Relaxed point defects in La2Zr2O7 (Fd-3m)

Each is one defect in a periodic cell, named by the atoms that it adds and removes. Nearby atoms may have rearranged, and its site needn't be the most stable one. Unless it was free, the lattice is the bulk crystal's, which may come from another functional.

One interstitial Cu atom (CuLa16O56Zr16, charge +1), relaxed in r2SCAN:
89
Lattice="0 10.8142 0 -10.8142 0 0 0 0 10.8142" pbc="T T T"
La -2.711 8.104 0.007
O -1.351 4.071 0.879
O -6.742 9.461 0.882
O -6.317 1.343 1.339
O -1.797 1.344 1.343
O -9.461 1.352 1.337
O -4.042 3.474 1.344
O -9.468 4.494 1.337
O -7.341 6.766 1.338
O -0.865 6.762 1.346
O -9.467 9.017 1.345
O -4.051 9.947 1.348
O -4.155 6.657 1.46
O -1.366 9.448 1.816
O -6.721 4.09 1.857
La -8.138 0.008 2.71
Zr -2.675 0.011 2.703
Zr -5.392 2.617 2.689
La -10.803 2.674 2.713
Zr -8.194 5.421 2.688
Cu -5.363 5.446 2.664
La -2.52 5.434 2.67
Zr -10.804 8.138 2.702
La -5.373 8.29 2.678
O -4.043 1.343 3.616
O -9.47 6.77 3.614
O -1.339 0.88 4.048
O -4.554 4.09 4.021
O -6.722 6.257 4.019
O -1.352 7.232 4.038
O -9.933 9.473 4.048
O -3.58 9.462 4.039
O -6.759 1.806 4.055
O -1.327 4.039 4.071
O -9.009 4.054 4.055
O -6.774 9.486 4.072
O -9.459 1.353 4.516
O -4.048 6.771 4.641
Zr -10.811 0.002 5.416
La -5.419 0.011 5.437
Zr -8.106 2.707 5.401
La -2.695 2.701 5.409
La -10.805 5.397 5.433
La -8.115 8.12 5.411
Zr -2.699 8.115 5.412
Zr -5.394 5.42 5.493
O -6.76 4.053 6.308
O -1.339 9.474 6.314
O -0.886 1.365 6.743
O -9.447 9.926 6.742
O -7.226 1.353 6.755
O -4.044 1.352 6.757
O -9.461 3.588 6.754
O -4.044 4.493 6.767
O -9.463 6.769 6.757
O -6.321 6.77 6.766
O -1.798 6.764 6.764
O -4.049 9.019 6.764
O -1.342 4.061 7.231
O -6.752 9.473 7.231
Zr -8.12 0.002 8.107
La -2.694 0 8.108
Zr -10.813 2.693 8.107
La -5.415 2.674 8.104
La -8.14 5.393 8.098
Zr -2.677 5.407 8.101
Zr -5.407 8.138 8.098
La 0 8.12 8.109
O -9.448 1.365 8.993
O -4.052 6.763 8.978
O -1.34 1.797 9.449
O -6.772 4.042 9.439
O -9.933 4.061 9.449
O -6.753 0.879 9.451
O -3.583 4.071 9.463
O -1.367 6.295 9.477
O -6.743 7.234 9.461
O -4.519 9.446 9.477
O -1.385 9.43 9.495
O -9.016 9.474 9.451
O -4.049 1.345 9.903
O -9.468 6.765 9.901
La -5.378 5.442 10.634
La -10.812 0.001 10.803
Zr -5.406 0.009 10.785
La -8.112 2.701 10.804
Zr -2.699 2.698 10.808
Zr -10.802 5.407 10.783
Zr -8.115 8.115 10.808

One interstitial Cu atom (CuLa16O56Zr16, charge +3), loosely relaxed in r2SCAN:
89
Lattice="0 10.8142 0 -10.8142 0 0 0 0 10.8142" pbc="T T T"
La -2.711 8.124 0.001
O -1.379 4.107 0.899
O -6.705 9.398 0.867
O -7.322 6.673 1.214
O -9.473 1.349 1.34
O -9.472 4.471 1.325
O -9.421 9.036 1.337
O -4.019 9.902 1.314
O -6.334 1.265 1.354
O -1.892 1.398 1.377
O -0.798 6.782 1.362
O -4.209 3.854 1.503
O -4.173 6.601 1.472
O -1.313 9.459 1.805
O -6.762 3.977 1.903
Cu -5.229 5.043 2.524
Zr -8.211 5.4 2.62
Zr -5.448 2.408 2.743
La -0.005 2.669 2.722
La -2.394 5.551 2.702
Zr -10.725 8.16 2.703
La -5.365 8.243 2.666
La -8.15 10.783 2.698
Zr -2.652 10.776 2.691
O -4.059 1.265 3.622
O -9.296 6.842 3.604
O -6.355 5.988 3.651
O -3.56 9.399 4
O -1.354 0.88 4.053
O -6.775 1.74 4.073
O -4.602 3.976 4.058
O -8.992 4.092 4.056
O -1.324 4.054 4.079
O -1.236 7.262 4.07
O -6.763 9.437 4.061
O -9.927 9.516 4.056
O -9.481 1.389 4.53
O -3.923 6.676 4.611
Zr -0.014 0.038 5.419
Zr -8.114 2.728 5.408
La -2.663 2.686 5.424
La -10.776 5.394 5.444
Zr -2.661 8.106 5.403
La -5.403 10.783 5.447
Zr -5.325 5.401 5.506
La -8.2 8.272 5.492
O -6.761 4.092 6.286
O -1.346 9.492 6.327
O -6.313 6.841 6.591
O -4.044 9.035 6.714
O -4.046 1.347 6.767
O -7.244 1.39 6.777
O -0.906 1.374 6.772
O -9.461 3.591 6.755
O -4.031 4.468 6.765
O -9.473 6.79 6.768
O -1.781 6.772 6.78
O -9.458 9.958 6.75
O -1.33 4.072 7.216
O -6.764 9.517 7.217
Zr -5.414 8.161 8.017
Zr -8.13 0.038 8.123
Zr -10.811 2.723 8.105
La -5.431 2.666 8.11
La -8.151 5.392 8.07
Zr -2.66 5.41 8.095
La -0.023 8.113 8.133
La -2.688 10.795 8.082
O -4.07 6.781 8.893
O -9.482 1.373 9.015
O -6.775 7.262 9.346
O -9.926 4.074 9.438
O -6.781 4.055 9.432
O -4.516 9.461 9.418
O -6.761 0.878 9.464
O -1.388 1.906 9.489
O -3.599 4.107 9.488
O -1.391 6.297 9.498
O -1.404 9.445 9.511
O -9.029 9.489 9.453
O -9.487 6.773 9.888
O -4.092 1.407 10.02
La -5.404 5.553 10.502
La -8.13 2.688 10.773
Zr -2.685 2.733 10.794
Zr -10.803 5.412 10.769
Zr -8.109 8.108 10.771
La -10.796 10.801 10.802
Zr -5.398 10.774 10.762

One interstitial Cu atom (CuLa16O56Zr16, atomic moments summing to 0.6 μB), loosely relaxed in r2SCAN:
89
Lattice="0 10.8142 0 -10.8142 0 0 0 0 10.8142" pbc="T T T"
O -1.341 4.068 0.923
O -6.752 9.469 0.867
O -9.435 1.338 1.321
O -6.298 1.347 1.338
O -1.834 1.384 1.342
O -4.024 3.575 1.342
O -9.471 4.532 1.342
O -7.23 6.779 1.347
O -4.068 6.788 1.321
O -0.875 6.752 1.342
O -9.442 8.992 1.347
O -4.061 9.923 1.338
O -6.771 4.068 1.772
O -1.339 9.451 1.772
Zr -5.487 2.725 2.692
Cu -2.678 2.731 2.651
La -10.637 2.75 2.704
Zr -8.106 5.436 2.678
La -2.654 5.586 2.708
Zr -10.786 8.116 2.678
La -5.425 8.12 2.674
Zr -2.682 10.735 2.692
La -8.102 10.8 2.673
O -4.018 1.39 3.523
O -9.464 6.758 3.564
O -1.452 3.954 3.934
O -6.77 1.807 4.049
O -8.982 4.064 4.044
O -6.76 6.303 4.048
O -1.344 7.241 4.044
O -9.918 9.463 4.047
O -3.601 9.453 4.049
O -1.349 0.775 4.054
O -4.635 4.058 4.054
O -6.766 9.458 4.052
O -9.465 1.373 4.52
O -4.034 6.757 4.52
Zr 0 0.013 5.408
Zr -8.114 2.712 5.432
Zr -5.394 5.408 5.408
La -0.015 5.394 5.386
La -8.123 8.096 5.402
Zr -2.696 8.108 5.432
La -5.426 10.796 5.429
La -2.692 2.714 5.513
O -6.763 4.063 6.309
O -1.345 9.459 6.308
O -7.235 1.352 6.746
O -9.484 3.597 6.747
O -9.496 6.726 6.714
O -1.812 6.738 6.746
O -6.308 6.773 6.75
O -4.056 8.987 6.747
O -9.449 9.913 6.749
O -4.075 1.329 6.757
O -0.892 1.379 6.754
O -4.029 4.515 6.753
O -1.337 4.07 7.068
O -6.742 9.48 7.22
Zr -8.124 0.005 8.1
La -5.424 2.696 8.099
La -8.107 5.42 8.096
La -10.803 8.114 8.095
Zr -5.402 8.098 8.101
La -2.709 10.795 8.103
Zr -0.047 2.767 8.157
Zr -2.64 5.36 8.157
O -9.465 1.375 8.964
O -4.033 6.756 8.964
O -6.757 0.889 9.448
O -1.337 1.67 9.439
O -9.802 4.062 9.448
O -6.76 4.065 9.443
O -3.738 4.071 9.439
O -1.345 6.418 9.448
O -4.519 9.465 9.449
O -1.337 9.463 9.444
O -6.744 7.227 9.46
O -8.995 9.478 9.461
O -4.036 1.371 9.905
O -9.462 6.76 9.906
Zr -2.619 2.789 10.642
Zr -0.05 5.357 10.74
Zr -5.386 0.022 10.796
La -8.101 2.688 10.764
La -5.413 5.41 10.802
Zr -8.114 8.107 10.788
La -2.717 8.124 10.758
La -10.812 10.812 10.803

One interstitial Cu atom (CuLa16O56Zr16, charge +2, atomic moments summing to 1 μB), relaxed in r2SCAN:
89
Lattice="0 10.8142 0 -10.8142 0 0 0 0 10.8142" pbc="T T T"
Zr -2.737 2.756 0.031
La -2.711 8.128 0.003
O -1.366 4.105 0.895
O -6.707 9.402 0.87
O -7.31 6.687 1.233
O -9.464 1.352 1.345
O -9.475 4.482 1.329
O -9.42 9.033 1.341
O -4.018 9.901 1.313
O -6.314 1.263 1.356
O -1.876 1.39 1.373
O -4.151 3.745 1.445
O -4.135 6.638 1.43
O -0.805 6.781 1.357
O -1.315 9.459 1.804
O -6.79 3.96 1.888
Cu -5.229 5.087 2.525
Zr -8.183 5.396 2.637
Zr -5.441 2.46 2.735
La -10.811 2.669 2.727
La -2.411 5.535 2.679
Zr -10.73 8.156 2.703
La -5.372 8.211 2.671
La -8.136 10.788 2.695
Zr -2.657 10.78 2.69
O -4.062 1.262 3.609
O -9.333 6.824 3.605
O -6.432 6.048 3.726
O -3.567 9.403 4.003
O -1.354 0.877 4.055
O -6.778 1.747 4.073
O -4.588 3.961 4.084
O -9.002 4.085 4.062
O -1.323 4.057 4.07
O -1.256 7.259 4.059
O -6.759 9.439 4.055
O -9.922 9.511 4.055
O -9.482 1.387 4.531
O -3.939 6.688 4.6
Zr -0.015 0.035 5.423
Zr -8.119 2.726 5.413
La -2.704 2.711 5.4
La -10.777 5.388 5.443
Zr -2.667 8.108 5.402
La -5.403 10.786 5.431
Zr -5.343 5.397 5.478
La -8.185 8.24 5.472
O -6.766 4.085 6.299
O -1.343 9.486 6.32
O -6.314 6.824 6.626
O -4.046 9.033 6.714
O -9.453 9.944 6.746
O -7.242 1.387 6.777
O -4.053 1.352 6.753
O -0.901 1.365 6.778
O -9.464 3.591 6.76
O -4.035 4.479 6.767
O -9.471 6.785 6.766
O -1.782 6.772 6.772
O -1.333 4.072 7.208
O -6.763 9.51 7.214
Zr -5.411 8.158 8.021
Zr -8.13 0.033 8.123
La -2.694 0.015 8.096
La -5.431 2.667 8.104
Zr -0.016 2.714 8.123
La -8.147 5.39 8.071
Zr -2.661 5.408 8.09
La -0.017 8.116 8.126
O -4.065 6.78 8.899
O -9.485 1.365 9.008
O -9.916 4.074 9.441
O -6.774 4.056 9.432
O -6.762 7.261 9.367
O -4.511 9.458 9.423
O -6.761 0.876 9.463
O -1.387 1.914 9.496
O -3.597 4.105 9.475
O -1.382 6.297 9.489
O -9.023 9.486 9.454
O -1.39 9.461 9.498
O -9.479 6.773 9.89
O -4.079 1.39 9.979
La -5.383 5.536 10.519
La -10.808 0.015 10.803
La -8.112 2.71 10.807
Zr -10.798 5.41 10.771
Zr -8.106 8.109 10.777
Zr -5.395 10.78 10.767

One interstitial Cu atom (CuLa32O112Zr32, charge -1), relaxed in r2SCAN:
177
Lattice="-10.8142 0 10.8142 0 10.8142 10.8142 -10.8142 10.8142 0" pbc="T T T"
O -1.812 1.358 1.336
O -4.051 3.597 1.335
O -7.22 6.766 1.338
O -9.456 9.004 1.338
O -4.06 1.348 3.563
O -9.466 6.756 3.569
O -4.519 4.059 4.039
O -1.346 4.063 4.002
O -6.753 6.283 4.04
O -9.939 9.469 4.04
O -6.764 9.459 4.048
O -12.164 11.703 4.04
O -4.043 6.755 4.52
O -9.469 12.18 4.519
La -5.396 0.011 5.39
Zr -8.095 2.704 5.404
La -2.691 2.716 5.398
Zr -5.375 5.4 5.418
La -0.004 5.404 5.402
Zr -13.518 8.128 5.405
La -8.118 8.103 5.39
Zr -2.684 8.081 5.433
Zr -10.822 10.848 5.418
La -5.425 10.799 5.421
Zr -8.142 13.538 5.433
O -6.759 4.058 6.282
O -12.163 9.463 6.282
O -7.235 1.352 6.741
O -9.468 3.595 6.737
O -9.491 6.73 6.712
O -12.629 6.754 6.737
O -6.298 6.759 6.747
O -14.871 8.988 6.741
O -9.463 9.925 6.747
O -14.873 12.163 6.738
O -4.037 4.511 6.759
O -1.796 6.745 6.759
O -4.048 8.998 6.752
O -11.712 12.185 6.759
O -7.225 12.175 6.752
O -9.477 14.425 6.759
O -12.16 14.877 7.01
O -6.752 9.47 7.218
Zr -10.803 2.705 8.105
La -5.408 2.713 8.103
Zr -13.518 5.42 8.105
La -8.11 5.412 8.087
La -10.809 8.113 8.086
Zr -5.384 8.087 8.103
La -13.51 10.814 8.103
Zr -8.135 10.838 8.103
La -2.708 10.802 8.102
La -5.421 13.515 8.102
Zr -10.921 13.634 8.199
Zr -13.402 16.115 8.198
O -9.458 1.361 8.978
O -14.862 6.764 8.978
O -4.036 6.752 8.989
O -9.47 12.185 8.99
O -9.934 4.059 9.446
O -6.8 4.065 9.445
O -12.163 6.288 9.446
O -12.157 9.422 9.444
O -4.517 9.467 9.448
O -17.569 11.703 9.45
O -6.754 11.705 9.447
O -12.152 12.429 9.445
O -14.606 14.884 9.444
O -9.734 14.875 9.449
O -12.162 17.302 9.448
O -6.757 7.225 9.45
O -15.333 9.467 9.45
O -8.997 9.465 9.45
O -1.344 9.508 9.452
O -6.714 14.879 9.451
O -9.461 6.762 9.905
O -14.847 12.19 9.884
O -4.051 12.172 9.917
O -9.47 17.568 9.907
Zr -13.389 13.648 10.604
Zr -10.922 16.114 10.683
La -10.813 0.005 10.811
Zr -13.512 2.71 10.8
La -8.11 2.704 10.794
La -16.218 5.408 10.811
Zr -10.812 5.41 10.804
La -5.406 5.413 10.787
La -13.518 8.112 10.795
Zr -8.111 8.112 10.795
La -2.707 8.122 10.77
Zr -16.191 10.846 10.794
La -10.808 10.815 10.787
Zr -5.401 10.821 10.8
La -8.099 13.516 10.769
O -12.162 4.06 11.674
O -17.565 9.469 11.67
O -6.756 9.465 11.681
O -12.163 14.875 11.838
O -14.863 9.92 12.15
O -9.426 12.148 12.142
O -17.119 12.173 12.149
O -9.467 15.318 12.148
O -14.89 17.611 12.141
O -11.718 17.57 12.147
O -9.467 4.533 12.155
O -14.867 6.764 12.156
O -11.69 6.757 12.154
O -7.238 6.775 12.16
O -9.448 8.986 12.16
O -4.06 9.951 12.158
O -20.272 12.17 12.156
O -12.621 12.192 12.157
O -6.273 12.163 12.158
O -14.849 14.417 12.153
O -12.158 9.447 12.594
O -17.592 14.878 12.593
O -6.751 14.876 12.619
O -12.16 20.287 12.619
Cu -13.512 13.535 13.425
La -10.808 2.704 13.51
La -13.518 5.415 13.51
Zr -8.116 5.422 13.507
La -16.226 8.111 13.505
Zr -10.801 8.107 13.507
La -5.421 8.123 13.495
Zr -13.495 10.744 13.507
La -18.926 10.811 13.505
La -8.1 10.802 13.496
Zr -2.698 10.82 13.503
Zr -16.295 13.542 13.506
Zr -5.402 13.524 13.503
La -10.652 13.571 13.514
Zr -8.112 16.232 13.479
La -13.465 16.389 13.514
Zr -10.804 18.925 13.479
O -9.459 6.764 14.379
O -14.834 12.204 14.359
O -12.256 14.783 14.793
O -12.163 7.245 14.854
O -14.413 9.455 14.864
O -9.918 9.461 14.857
O -6.753 9.47 14.862
O -12.162 11.612 14.87
O -17.583 12.623 14.863
O -6.756 12.646 14.856
O -19.791 14.873 14.854
O -15.427 14.875 14.869
O -8.999 14.88 14.862
O -17.575 17.119 14.856
O -12.156 18.038 14.863
O -14.39 20.28 14.856
O -9.451 12.174 15.328
O -14.863 17.586 15.328
La -8.105 8.117 16.221
Zr -10.81 10.81 16.206
Zr -16.227 16.226 16.206
La -10.826 16.21 16.193
La -13.499 13.537 16.334
O -12.157 9.463 17.108
O -17.573 14.879 17.108
O -9.443 9.937 17.558
O -14.886 12.151 17.575
O -11.701 12.179 17.561
O -14.859 15.337 17.561
O -20.267 17.583 17.555
O -17.101 17.594 17.558
O -12.161 14.876 18.011
O -17.562 20.288 18.034
La -10.81 8.114 18.924
Zr -8.105 10.813 18.915
La -18.922 16.226 18.924
Zr -16.224 18.932 18.915
O -12.162 12.65 20.261
O -14.386 14.874 20.26
O -17.563 18.045 20.267
O -19.805 20.287 20.267
Zr -18.938 18.913 21.601
